Relaxed structures: P213 PtAl(100) on P63/mmc VP(10-10)

4 cells of PtAl(100) on 5 of VP(10-10), with [011] along [1-21-3]; the film is strained by +1.9% and +0.6% in the plane and −0.9% along its normal. The learned potential PET-MAD placed the film on the substrate, for up to three pairs of terminations. DFT then relaxed up to 6 Å on each side of the interface, with the rest of the substrate held and the rest of the film rigid, and the same atoms of each slab alone.

The interface (40 Al, 50 P, 40 Pt and 50 V atoms), relaxed in r2SCAN+rVV10:
180
Lattice="3.1373 6.1953 0 -12.5491 6.1953 0 0 0 38.4" pbc="T T F"
P -1.572 1.548 6.95
P -10.984 7.743 6.95
P -7.847 7.743 6.95
P -4.709 7.743 6.95
P -1.572 7.743 6.95
V -0.005 0.105 8.016
V -3.141 2.99 8.017
V -0.004 2.99 8.017
V -9.416 6.3 8.016
V -6.279 6.3 8.016
V -3.142 6.3 8.016
V -0.005 6.3 8.016
V -9.415 9.186 8.017
V -6.278 9.186 8.017
V -3.141 9.186 8.017
P -7.845 4.646 8.698
P -4.708 4.646 8.698
P -1.57 4.646 8.698
P 1.567 4.646 8.698
P -7.845 10.842 8.698
P -3.137 1.548 9.781
P 0 1.548 9.781
P -9.412 7.743 9.781
P -6.274 7.743 9.781
P -3.137 7.743 9.781
V -4.707 3.119 10.614
V -1.57 3.119 10.614
V 1.567 3.119 10.614
V -10.982 6.171 10.613
V -7.845 6.171 10.613
V -4.708 6.171 10.613
V -1.571 6.171 10.613
V 1.567 6.171 10.613
V -7.845 9.315 10.614
V -4.707 9.315 10.614
P -9.412 4.647 11.516
P -6.275 4.646 11.516
P -3.138 4.646 11.516
P -0.001 4.646 11.516
P -9.412 10.842 11.516
P -1.569 1.549 12.409
P -10.98 7.744 12.409
P -7.843 7.744 12.409
P -4.706 7.744 12.409
P -1.569 7.744 12.409
V 0 0 13.315
V -6.274 3.098 13.315
V -3.137 3.098 13.315
V 0 3.098 13.315
V -9.412 6.195 13.315
V -6.274 6.195 13.315
V -3.137 6.195 13.315
V 0 6.195 13.315
V -9.412 9.293 13.315
V -6.274 9.293 13.315
P -7.843 4.646 14.22
P -4.706 4.646 14.22
P -1.569 4.646 14.22
P 1.569 4.646 14.22
P -7.843 10.842 14.22
P -0.006 1.546 15.125
P -9.42 7.749 15.122
P -6.278 7.749 15.107
P -3.139 7.743 15.117
P 0.005 7.737 15.122
V -4.707 3.078 16.013
V -1.574 3.081 16.035
V 1.561 3.082 16.038
V -10.995 6.211 16.037
V -7.836 6.211 16.028
V -4.705 6.203 16.001
V -1.568 6.199 16.019
V -7.857 9.291 16.019
V -4.716 9.292 16.015
V 1.575 6.188 16.058
P -6.266 4.641 16.881
P -3.142 4.632 16.87
P -0.006 4.634 16.92
P -9.422 4.669 16.885
P -9.418 10.83 16.942
P -4.716 7.733 17.827
P -7.842 7.776 17.847
P -1.576 1.546 17.875
P -11.011 7.737 17.91
P -1.563 7.734 17.862
V -6.288 6.188 18.62
V -3.16 6.161 18.601
V -6.266 9.337 18.586
V -0.027 3.109 18.693
V -3.153 3.15 18.7
V 3.089 6.125 18.694
V -9.408 6.22 18.707
V 0.009 6.173 18.677
V -3.141 9.262 18.676
V -9.384 9.308 18.805
P -7.836 4.624 19.374
P -4.782 4.659 19.447
P -1.554 4.696 19.474
P 1.46 4.581 19.633
P -7.748 10.873 19.611
Al -3.054 7.538 21.008
Al -1.519 2.654 21.069
Pt -9.457 7.958 21.133
Pt -3.234 4.893 21.168
Al -7.76 6.114 21.212
Pt 1.483 6.364 21.173
Pt -4.78 9.406 21.165
Al -9.339 10.467 21.36
Pt 0.766 3.507 21.843
Pt -3.856 2.051 21.906
Al -5.591 4.071 21.932
Pt -10.123 5.198 21.917
Al -0.874 5.709 21.921
Pt -5.456 6.723 21.95
Al -11.879 7.166 21.871
Al -7.12 8.715 21.883
Pt -1.832 3.763 23.438
Al -1.978 1.149 23.514
Al -8.248 4.219 23.511
Al -3.534 5.8 23.519
Pt -3.404 8.379 23.474
Al -9.851 8.844 23.532
Pt -8.159 6.833 23.569
Pt -9.713 11.49 23.556
Al -4.193 2.962 24.337
Al 0.481 4.509 24.346
Pt -7.461 9.629 24.343
Pt 0.38 1.906 24.368
Pt -5.888 4.99 24.365
Al -10.504 6.061 24.382
Pt -1.18 6.547 24.397
Al -5.774 7.606 24.358
Al -1.559 2.859 25.884
Pt -3.241 4.868 25.888
Al -7.819 5.928 25.926
Pt 1.469 6.433 25.896
Al -3.124 7.496 25.899
Pt -9.518 7.978 25.917
Pt -4.808 9.519 25.892
Al -9.393 10.578 25.917
Pt -3.91 2.087 26.78
Pt 0.795 3.636 26.78
Al -5.586 4.115 26.773
Pt -10.185 5.185 26.78
Al -0.88 5.664 26.773
Pt -5.479 6.734 26.78
Al -11.86 7.213 26.773
Al -7.154 8.762 26.773
Al -1.983 1.129 28.303
Pt -1.866 3.736 28.284
Al -8.258 4.226 28.303
Al -3.552 5.775 28.303
Pt -8.14 6.834 28.284
Pt -3.434 8.383 28.284
Al -9.826 8.873 28.303
Pt -9.709 11.48 28.284
Pt 0.355 1.897 29.109
Pt -5.919 4.995 29.109
Pt -1.213 6.543 29.109
Pt -7.488 9.641 29.109
Al -4.223 3.008 29.163
Al 0.482 4.557 29.163
Al -10.498 6.106 29.163
Al -5.792 7.655 29.163
Pt -3.244 4.934 30.715
Pt 1.462 6.483 30.715
Pt -9.519 8.032 30.715
Pt -4.813 9.581 30.715
Al -1.59 2.888 30.806
Al -7.865 5.985 30.806
Al -3.159 7.534 30.806
Al -9.433 10.632 30.806
Pt -3.968 2.081 31.444
Pt 0.737 3.63 31.444
Pt -10.243 5.178 31.444
Pt -5.537 6.727 31.444
Al -5.567 4.085 31.491
Al -0.861 5.634 31.491
Al -11.841 7.182 31.491
Al -7.135 8.731 31.491

The strained slab of P213 PtAl(100) alone (40 Al and 40 Pt atoms), relaxed in r2SCAN+rVV10:
80
Lattice="3.1373 6.1953 0 -12.5491 6.1953 0 0 0 24" pbc="T T F"
Al -1.587 2.765 6.861
Pt -3.229 4.88 6.896
Al -7.862 5.863 6.861
Pt 1.477 6.429 6.896
Al -3.156 7.412 6.861
Pt -9.503 7.978 6.896
Pt -4.797 9.526 6.896
Al -9.43 10.509 6.861
Al -5.594 4.12 7.518
Al -0.888 5.669 7.518
Al -11.868 7.218 7.518
Al -7.163 8.767 7.518
Pt -3.965 2.075 7.641
Pt 0.741 3.624 7.641
Pt -10.239 5.173 7.641
Pt -5.533 6.722 7.641
Al -2.017 1.122 9.181
Pt -1.861 3.728 9.21
Al -8.291 4.219 9.181
Al -3.586 5.768 9.181
Pt -8.135 6.825 9.21
Pt -3.429 8.374 9.21
Al -9.86 8.866 9.181
Pt -9.704 11.472 9.21
Pt 0.364 1.858 10.03
Al -4.231 2.95 10.024
Al 0.475 4.499 10.024
Pt -5.91 4.956 10.03
Al -10.505 6.048 10.024
Pt -1.204 6.505 10.03
Al -5.8 7.597 10.024
Pt -7.479 9.603 10.03
Al -1.572 2.823 11.573
Pt -3.261 4.865 11.571
Al -7.847 5.921 11.573
Pt 1.445 6.414 11.571
Al -3.141 7.47 11.573
Pt -9.535 7.963 11.571
Pt -4.83 9.512 11.571
Al -9.416 10.567 11.573
Pt -3.934 2.061 12.443
Pt 0.772 3.609 12.443
Al -5.609 4.089 12.436
Pt -10.209 5.158 12.443
Al -0.903 5.637 12.436
Pt -5.503 6.707 12.443
Al -11.884 7.186 12.436
Al -7.178 8.735 12.436
Pt -1.889 3.709 13.947
Pt -8.164 6.807 13.947
Pt -3.458 8.356 13.947
Pt -9.733 11.453 13.947
Al -2.007 1.102 13.966
Al -8.282 4.199 13.966
Al -3.576 5.748 13.966
Al -9.85 8.846 13.966
Pt 0.331 1.87 14.773
Al -4.247 2.981 14.827
Al 0.459 4.53 14.827
Pt -5.943 4.968 14.773
Al -10.522 6.079 14.827
Pt -1.237 6.517 14.773
Al -5.816 7.628 14.827
Pt -7.512 9.614 14.773
Pt -3.268 4.907 16.378
Pt 1.438 6.456 16.378
Pt -9.543 8.005 16.378
Pt -4.837 9.554 16.378
Al -1.614 2.861 16.469
Al -7.889 5.959 16.469
Al -3.183 7.508 16.469
Al -9.457 10.605 16.469
Pt -3.992 2.054 17.107
Pt 0.714 3.603 17.107
Pt -10.267 5.152 17.107
Pt -5.561 6.7 17.107
Al -5.59 4.058 17.154
Al -0.884 5.607 17.154
Al -11.865 7.156 17.154
Al -7.159 8.704 17.154
